Relaxed structures: amorphous Si65Al30B5 oxynitride with 44% N

A learned potential made each cell by melting and quenching, and DFT then relaxed it at 0 K.

A cell of the glass, with its volume free (Al12B2N26O34Si26), relaxed in r2SCAN+rVV10:
100
Lattice="10.3606 0 0 0 10.3606 0 0 0 10.3606" pbc="T T T"
O 6.161 5.934 0.308
N 4.129 7.962 0.333
Al 2.557 5.035 0.489
Si 7.402 6.967 0.476
Si 5.57 4.526 0.786
Si 2.476 7.886 0.797
O 6.656 8.396 0.762
N 9.836 10.258 0.883
O 5.038 0.004 1.322
O 3.14 1.809 1.317
O 1.925 6.433 1.276
Si 5.178 8.737 1.406
N 4.048 4.61 1.487
O 6.988 4.038 1.584
O 7.976 6.69 1.983
N 2.04 9.024 2.03
Si 0.36 9.293 1.982
Al 9.708 1.26 2.106
O 8.021 1.563 2.141
Si 4.309 1.14 2.209
O 5.431 2.289 2.497
O 0.526 2.395 2.548
Si 6.987 2.668 2.514
O 9.951 7.982 2.514
O 9.605 4.584 2.742
Al 7.954 5.128 3.037
N 4.791 8.364 3.059
Al 4.219 4.702 3.274
O 5.874 5.684 3.299
Si 8.569 7.687 3.284
O 0.053 10.321 3.305
Si 0.402 3.723 3.44
O 1.907 4.43 3.466
Al 3.116 9.212 3.559
N 3.727 0.617 3.697
O 7.435 3.512 3.856
Si 5.165 7.001 3.94
N 7.967 9.185 3.995
O 3.725 6.227 4.269
N 8.385 6.411 4.347
Si 9.355 10.056 4.545
Al 2.097 5.658 4.696
O 0.895 6.851 4.671
O 4.61 3.812 4.8
O 9.095 1.243 4.916
Si 4.527 1.056 5.119
O 6.034 1.642 5.106
N 10.336 3.396 5.176
O 6.098 7.533 5.282
O 2.541 8.677 5.307
Al 6.619 9.348 5.324
Al 6.707 3.275 5.425
B 9.265 2.465 5.503
Si 7.482 6.472 5.712
Si 1.015 7.984 5.793
N 10.094 9.129 5.777
O 4.887 9.878 5.766
Si 3.703 3.648 6.144
N 6.702 5.035 6.093
N 3.538 1.94 6.228
N 2.319 4.589 6.2
O 8.248 2.776 6.423
Si 0.841 3.822 6.645
Al 3.631 9.121 6.822
N 7.532 9.787 6.879
N 8.383 7.21 7.09
Si 9.041 9.032 7.156
N 0.918 7.181 7.33
Si 2.543 1.422 7.524
O 4.795 3.977 7.54
N 1.143 2.386 7.575
N 2.317 10.116 7.571
Si 6.193 5.096 7.686
O 3.579 7.589 7.752
N 10.26 4.492 8.016
N 6.288 1.702 8.105
Al 9.767 6.278 8.124
Si 6.605 0.03 8.215
Al 7.905 2.691 8.218
N 6.133 6.715 8.216
B 7.562 7.007 8.345
O 5.251 9.458 8.355
Si 2.162 7.03 8.473
N 9.932 9.699 8.482
O 7.249 4.263 8.56
Si 5.017 2.596 8.702
N 3.492 1.942 8.906
Si 0.264 3.046 8.926
Si 1.275 9.682 8.861
Al 4.895 7.835 9.016
O 2.592 5.642 9.179
N 9.274 2.056 9.333
N 8.433 6.921 9.477
O 7.589 10.287 9.524
N 1.682 8.218 9.647
Si 9.168 0.314 9.722
O 1.504 0.637 9.872
O 5.383 3.385 10.032
O 1.467 3.272 10.2
Si 2.463 1.881 10.251

A cell of the glass, with its volume free (Al12B2N26O32Si25), relaxed in r2SCAN+rVV10:
97
Lattice="10.3361 0 0 0 10.3361 0 0 0 10.3361" pbc="T T T"
Al 3.116 4.862 0.19
Si 7.381 0.642 0.309
O 8.809 8.379 0.276
O 5.921 0.003 0.39
Si 0.535 6.431 0.419
O 1.107 0.442 0.644
O 4.732 4.203 0.635
O 3.754 6.597 0.609
N 1.365 7.877 0.64
N 3.421 9.325 0.661
Si 2.031 1.774 0.787
N 3.714 1.552 0.905
N 1.493 5.056 0.989
Si 1.791 9.416 1.254
Si 0.021 4.264 1.359
N 9.528 5.854 1.446
O 8.351 0.237 1.535
O 6.19 5.984 1.546
Si 8.457 8.954 1.747
B 3.601 2.178 2.237
Al 4.727 6.693 2.204
O 7.006 8.503 2.246
N 2.121 2.482 2.346
Al 5.483 4.032 2.392
O 7.231 3.791 2.562
O 1.557 9.429 2.833
N 10.052 3.543 2.886
Si 9.125 6.529 2.909
N 9.496 8.178 2.956
N 4.635 2.58 3.133
O 4.667 8.138 3.09
O 4.348 5.265 3.3
O 5.804 0.266 3.425
Si 5.969 8.998 3.429
Si 8.455 3.8 3.599
O 9.706 0.251 3.745
Si 1.187 3.009 3.679
Si 0.282 9.242 3.789
O 3.304 0.599 4.219
Si 4.77 1.268 4.232
N 8.553 5.555 4.157
O 2.781 6.767 4.535
Si 3.342 5.218 4.678
N 8.274 2.604 4.774
N 2.106 4.009 4.765
O 6.657 8.653 4.822
Si 9.442 1.35 4.924
N 0.691 1.999 5.085
N 1.01 8.99 5.334
Al 2.424 0.204 5.645
Si 2.343 7.784 5.73
Si 8.215 6.126 5.785
O 8.976 7.641 5.837
N 5.358 1.471 5.878
Al 7.138 1.787 5.961
Al 7.81 9.056 5.968
N 8.562 0.408 6.104
O 4.084 5.056 6.106
Si 1.676 2.978 6.188
O 6.706 6.373 6.27
N 3.355 9.026 6.334
N 2.744 1.771 6.732
N 1.416 6.787 6.792
Al 0.109 8.065 6.781
O 8.918 5.225 6.91
Si 4.338 1.656 7.346
N 0.987 3.89 7.538
O 7.332 8.777 7.609
O 7.554 2.16 7.678
Al 4.391 4.744 7.769
Al 6.338 7.164 7.817
Al 8.853 0.777 7.89
Si 3.884 9.06 7.926
Si 1.353 5.559 7.957
O 9.799 8.934 8.146
N 5.047 3.043 8.187
O 10.285 1.571 8.311
O 5.105 8.178 8.416
N 4.207 0.339 8.563
Al 8.794 5.541 8.625
O 2.882 5.233 8.734
O 5.514 5.742 8.665
O 2.699 8.192 8.724
Si 6.623 2.949 8.797
Si 0.504 2.924 8.934
O 7.813 6.983 8.946
Si 8.409 8.597 8.978
N 0.165 6.033 9.121
O 8.079 10.307 9.286
N 7.552 4.36 9.441
O 1.875 2.741 9.819
B 8.285 3.306 10.186
Si 4.363 0.273 10.33
N 7.301 2.261 10.28
N 9.741 3.36 10.309
Al 6.08 5.312 10.281
Si 2.956 7.878 10.271

A cell of the glass, with its volume free (Al12B2N26O34Si26), relaxed in r2SCAN+rVV10:
100
Lattice="10.6329 0 0 0 10.6329 0 0 0 10.6329" pbc="T T T"
O 2.25 0.718 0.099
Al 7.758 1.722 0.261
O 9.738 7.528 0.295
O 2.486 4.415 0.642
Si 1.817 9.865 0.75
Si 0.001 6.354 0.929
N 5.568 9.603 0.915
O 8.181 0.1 1.038
N 0.093 9.995 0.951
Al 10.107 3.399 1.164
O 9.542 5.163 1.225
O 8.4 3.043 1.255
Al 7.741 4.698 1.534
Al 5.432 2.353 1.689
N 5.716 4.252 1.686
N 2.76 8.646 1.799
O 3.82 1.849 1.921
Al 6.886 10.23 2.142
Si 1.921 4.687 2.185
N 1.213 6.304 2.181
Al 4.463 9.11 2.201
N 0.776 3.445 2.399
O 1.762 0.222 2.462
N 6.537 1.362 2.773
Al 10.598 10.403 2.786
Si 1.937 7.711 2.935
Si 3.014 1.039 3.018
O 3.087 4.603 3.298
Si 5.814 4.816 3.303
N 7.514 5.015 3.337
O 0.663 8.652 3.457
N 6.094 9.03 3.462
O 9.101 9.583 3.578
O 4.005 10.445 3.609
O 10.408 1.29 3.674
O 9.356 6.85 3.692
Si 0.799 2.511 3.818
O 5.267 6.339 3.763
N 2.475 2.112 4.218
Si 9.847 8.303 4.199
Si 6.444 2.067 4.312
N 5.233 3.434 4.267
O 2.71 7.379 4.365
Si 3.506 3.473 4.453
Si 8.313 5.887 4.525
Si 5.958 7.637 4.535
Si 5.241 10.032 4.672
O 0.296 3.474 5.051
N 5.86 0.763 5.403
N 7.299 7 5.411
N 7.729 2.441 5.464
N 4.854 8.595 5.537
O 8.925 5.061 5.751
Si 3.386 7.809 5.838
O 10.175 8.133 5.786
Al 9.271 3.366 5.85
N 2.957 4.109 5.967
B 3.523 5.245 6.366
Si 6.991 1.37 6.569
Al 1.129 4.196 6.584
O 0.893 5.926 6.571
N 3.988 6.421 6.751
Si 0.7 7.497 6.784
N 2.185 8.479 6.798
Si 7.6 7.133 7.109
O 8.146 0.423 7.212
O 10.417 3.186 7.326
O 7.281 8.673 7.377
O 6.144 1.995 7.803
O 6.573 5.969 7.872
O 1.775 0.171 8.194
N 0.407 8.068 8.343
Si 7.86 9.885 8.291
Al 4.861 6.446 8.44
N 8.758 6.702 8.394
Si 1.728 9.149 8.379
O 2.153 4.292 8.541
O 8.349 3.907 8.697
B 3.532 3.807 8.836
N 3.635 2.398 8.915
Al 9.724 2.809 8.889
Si 7.821 5.382 8.928
Si 5.215 1.615 9.084
N 4.376 0.1 9.161
Si 2.859 0.859 9.243
N 4.503 4.79 9.182
O 5.08 7.99 9.24
Si 9.691 7.849 9.299
N 9.059 9.403 9.342
O 6.681 10.302 9.287
N 9.238 1.398 9.855
O 2.207 8.981 9.938
Si 5.33 9.492 9.876
Si 1.491 4.54 10.003
O 0.257 3.454 10.152
O 0.774 5.955 10.155
O 7.146 5.324 10.437
N 6.015 2.316 10.476
Al 5.624 4.238 10.5
Si 9.482 10.507 10.585

A cell of the glass, with its volume free (Al12B2N26O34Si26), relaxed in r2SCAN+rVV10:
100
Lattice="10.609 0 0 0 10.609 0 0 0 10.609" pbc="T T T"
O 5.905 0.258 0.026
N 1.074 2.814 0.137
O 5.137 5.722 0.299
Si 6.124 9.3 0.421
O 9.658 6.045 0.7
B 0.34 1.819 0.802
O 2.77 6.685 0.794
Si 3.182 8.242 0.754
Al 2.464 0.103 0.937
N 0.661 0.425 0.936
Si 2.577 3.144 0.873
Si 5.92 4.434 0.899
Al 8.474 3.524 1.015
Si 10.185 9.752 0.985
N 3.338 1.668 1.243
O 7.444 4.871 1.216
N 7.398 2.066 1.463
O 9.798 2.285 1.499
O 0.084 8.316 1.496
N 8.802 10.175 1.865
O 6.315 9.132 2.032
Si 9.904 6.995 2.051
N 2.917 9.198 2.061
Si 8.61 1.221 2.214
O 2.487 3.979 2.287
O 5.348 4.125 2.414
Si 7.757 9.095 2.844
N 8.526 7.551 2.949
Al 3.706 1.69 3.004
O 0.361 6.327 3.066
O 5.386 1.265 3.615
Si 3.007 9.455 3.689
N 2.599 0.467 3.795
O 8.899 1.505 3.756
Si 5.433 4.895 3.831
Si 2.759 4.222 3.895
O 6.475 6.08 4.041
O 3.899 5.409 4.074
N 9.012 5.24 4.406
Si 8.012 6.644 4.364
N 7.386 9.646 4.376
N 3.642 2.885 4.455
O 1.29 4.446 4.544
Si 0.1 5.593 4.529
O 4.473 9.17 4.506
Al 5.817 10.416 4.583
O 6.192 3.646 4.878
Si 5.131 2.303 4.968
Si 1.796 0.299 5.221
N 2.092 9.052 5.235
Si 9.485 1.536 5.253
O 0.429 1.081 5.368
O 10.081 9.179 5.353
Al 8.073 4.12 5.507
O 9.286 2.987 5.805
N 0.459 6.602 5.87
N 7.96 7.392 5.932
Si 0.65 8.289 5.948
Al 8.401 9.257 5.898
Al 3.797 8.427 6.047
N 5.392 0.994 6.079
O 8.555 0.599 6.187
O 4.187 6.791 6.275
O 2.665 0.782 6.553
O 7.677 4.84 7.007
Si 4.341 0.507 7.31
Si 7.65 6.419 7.302
N 4.218 9.411 7.599
Si 4.697 6.109 7.652
Al 0.191 6.582 7.701
N 0.795 8.37 7.696
O 1.65 2.996 7.832
O 4.661 4.499 7.782
O 8.345 9.56 7.812
Al 8.539 0.746 7.951
Si 2.188 1.535 8.018
O 6.192 6.728 7.974
O 9.725 2.117 8.306
N 3.842 1.579 8.526
O 1.178 0.379 8.564
N 8.883 6.723 8.59
N 3.648 6.801 8.848
N 0.457 5.392 9.007
Si 3.853 8.537 9.045
Si 0.989 9.421 8.98
B 8.774 2.63 9.096
Al 4.441 3.296 9.055
Al 8.601 8.487 9.152
N 7.677 1.707 9.277
Al 1.359 3.895 9.286
Si 9.58 5.543 9.734
O 8.92 3.904 9.879
O 10.111 9.336 9.886
N 2.379 9.143 10
N 3.08 4.202 10.119
Si 3.634 5.829 10.296
N 5.671 3.158 10.406
O 7.432 8.668 10.354
Si 6.582 1.735 10.606
N 4.682 8.567 10.555

A cell of the glass, with its volume free (Al12B2N26O32Si25), relaxed in r2SCAN+rVV10:
97
Lattice="10.4872 0 0 0 10.4872 0 0 0 10.4872" pbc="T T T"
Al 5.469 8.463 0.141
Si 6.553 4.669 0.322
N 9.215 2.168 0.4
O 6.983 6.194 0.427
Si 10.443 6.163 0.44
O 4.964 10.182 0.447
B 4.571 1.018 0.473
N 2.622 3.497 0.478
O 4.943 4.747 0.52
O 3.847 7.955 0.739
Al 3.051 9.76 0.716
O 1.537 6.503 0.831
N 9.453 7.411 0.877
N 5.053 2.148 1.174
O 9.964 4.748 1.217
N 6.952 8.631 1.226
Si 9.044 0.69 1.259
B 1.762 2.831 1.282
Si 4.101 3.625 1.287
Si 9.039 3.448 1.544
N 7.315 3.727 1.504
Al 7.884 7.059 1.671
N 7.462 0.837 1.964
N 1.044 2.022 1.959
Si 6.53 2.278 2.076
Si 6.746 9.853 2.394
O 9.978 0.01 2.511
N 2.525 10.159 2.458
Si 1.131 0.619 2.8
O 4.05 3.989 2.895
O 5.301 10.209 3
O 9.117 2.829 3.103
N 7.995 6.856 3.47
Si 3.822 9.946 3.606
N 6.238 2.608 3.743
O 7.75 9.533 3.768
Si 5.144 3.8 4.097
O 4 8.402 4.087
Al 9.333 0.112 4.3
Al 7.91 2.773 4.432
O 1.629 3.493 4.35
O 5.831 5.249 4.427
N 0.645 0.847 4.488
O 2.616 6.254 4.55
Si 8.102 8.131 4.581
Si 7.261 5.952 4.703
O 3.52 0.414 4.867
O 8.335 4.636 4.915
Al 2.547 4.686 5.148
Si 0.766 2.461 5.178
Si 3.026 7.675 5.15
O 9.491 8.963 5.247
O 8.358 1.221 5.308
O 4.147 3.568 5.434
N 1.699 8.721 5.407
Al 2.055 0.086 5.714
N 7.272 7.308 5.814
N 10.283 3.321 6.311
Si 0.304 8.432 6.265
O 1.603 1.726 6.516
Si 8.807 4.13 6.463
N 7.323 3.192 6.717
N 3.92 7.539 6.67
O 10.3 6.987 6.775
O 5.867 9.536 6.833
N 2.715 4.906 7.001
Al 7.891 1.5 7.123
Si 4.076 3.797 7.126
Al 6.941 8.21 7.429
N 5.231 5.029 7.543
Si 4.5 8.953 7.476
O 0.522 9.494 7.52
N 8.333 5.31 7.564
O 3.151 9.942 7.629
Si 0.492 2.233 7.738
Si 3.845 6.155 7.666
Si 6.836 4.434 7.856
N 9.513 1.543 8.014
Si 9.329 6.599 8.134
O 3.875 2.612 8.163
N 8.334 7.927 8.546
Al 1.554 5.154 8.559
Si 1.718 9.893 8.593
O 7.263 0.971 8.713
O 1.247 3.371 8.687
O 1.438 1.015 8.832
O 5.317 8.248 8.818
N 2.961 6.291 9.098
N 0.016 5.963 9.196
Al 2.623 2.317 9.404
O 6.878 3.96 9.39
Si 8.743 1.17 9.457
N 1.976 8.944 9.928
Al 8.68 8.57 10.233
Si 2.547 7.336 10.348
O 3.29 0.997 10.419
N 9.16 10.262 10.352

A cell of the glass, with its volume free (Al12B2N28O35Si28), relaxed in r2SCAN+rVV10:
105
Lattice="10.676 0 0 0 10.676 0 0 0 10.676" pbc="T T T"
N 4.659 5.006 0.108
Al 5.341 1.312 0.415
O 3.668 2.35 0.428
N 1.538 3.785 0.498
O 7.735 1.352 0.635
Si 2.007 2.124 0.729
O 3.057 9.66 0.672
Si 1.773 5.477 0.923
O 9.389 10.05 0.88
N 0.407 6.458 1.1
O 8.522 5.87 1.636
Si 8.728 0.559 1.748
N 5.762 6.442 1.736
Si 4.616 5.128 1.807
O 5.528 1.285 2.095
O 10.008 1.547 2.074
N 3.021 5.613 2.132
N 2.03 1.3 2.219
Si 2.57 10.233 2.153
Si 7.252 6.491 2.514
Al 10.098 6.322 2.627
O 4.939 3.837 2.706
O 7.841 7.979 2.757
N 0.961 9.874 2.798
Si 0.513 0.84 2.98
O 2.044 7.752 3.099
Si 5.623 2.407 3.203
N 8.169 0.068 3.304
O 7.16 2.973 3.428
N 3.715 9.952 3.35
O 10.29 4.815 3.487
Si 2.853 6.48 3.582
Si 7.608 9.193 3.819
O 7.268 5.621 3.93
Si 0.932 8.599 3.93
N 10.283 7.533 4.06
O 4.204 7.156 4.222
O 6.059 8.944 4.191
Si 4.47 8.777 4.281
Si 7.38 4.116 4.531
N 10.557 0.918 4.604
N 5.038 1.838 4.667
O 2.067 5.637 4.698
Al 3.813 0.498 4.751
Si 8.962 0.283 4.945
Si 10.296 4.423 5.028
O 8.813 3.697 5.261
N 8.394 9.314 5.322
O 2.397 1.156 5.382
N 0.895 3.374 5.5
O 3.725 3.953 5.642
Si 0.942 1.661 5.742
Si 10.62 7.383 5.745
N 1.261 8.535 5.709
Si 2.212 4.444 5.8
N 4.127 9.57 5.854
Si 4.929 2.92 5.966
N 6.447 3.855 5.995
N 10.204 5.737 6.159
N 8.601 1.203 6.348
B 5.301 9.664 6.693
Al 7.967 2.865 6.862
Al 7.772 8.511 6.853
Al 2.648 8.933 6.946
O 5.992 0.023 7.088
O 7.727 6.687 7.108
O 1.991 5.107 7.23
O 5.882 8.393 7.161
O 0.766 1.197 7.315
Al 6.64 5.229 7.334
O 9.882 7.728 7.313
O 4.721 2.282 7.406
O 3.402 7.388 7.485
Si 9.217 5.941 7.567
O 8.295 4.473 7.735
Si 8.521 0.543 7.924
N 5.118 5.747 8.088
N 8.581 9.545 8.134
Al 3.222 5.71 8.25
Si 4.93 7.423 8.155
Al 5.641 1.191 8.424
B 9.793 8.797 8.369
N 7.435 1.807 8.489
O 3.058 9.594 8.564
O 0.495 3.376 8.679
Si 0.496 1.74 8.822
O 3.16 3.772 8.964
N 9.625 1.103 9.234
O 9.674 6.053 9.215
N 0.083 8.782 9.389
Si 1.603 4.206 9.499
N 1.916 5.899 9.749
N 5.112 0.085 9.835
N 4.831 7.872 9.826
O 5.668 2.676 9.902
Si 3.976 9.528 9.927
Si 8.318 2.137 9.959
O 7.1 6.19 10.033
Al 0.396 7.069 10.02
Si 4.323 3.529 10.099
N 1.279 1.131 10.206
Al 10.577 10.378 10.329
O 8.65 3.633 10.393
Al 8.548 5.352 10.542
Si 5.62 6.487 10.616
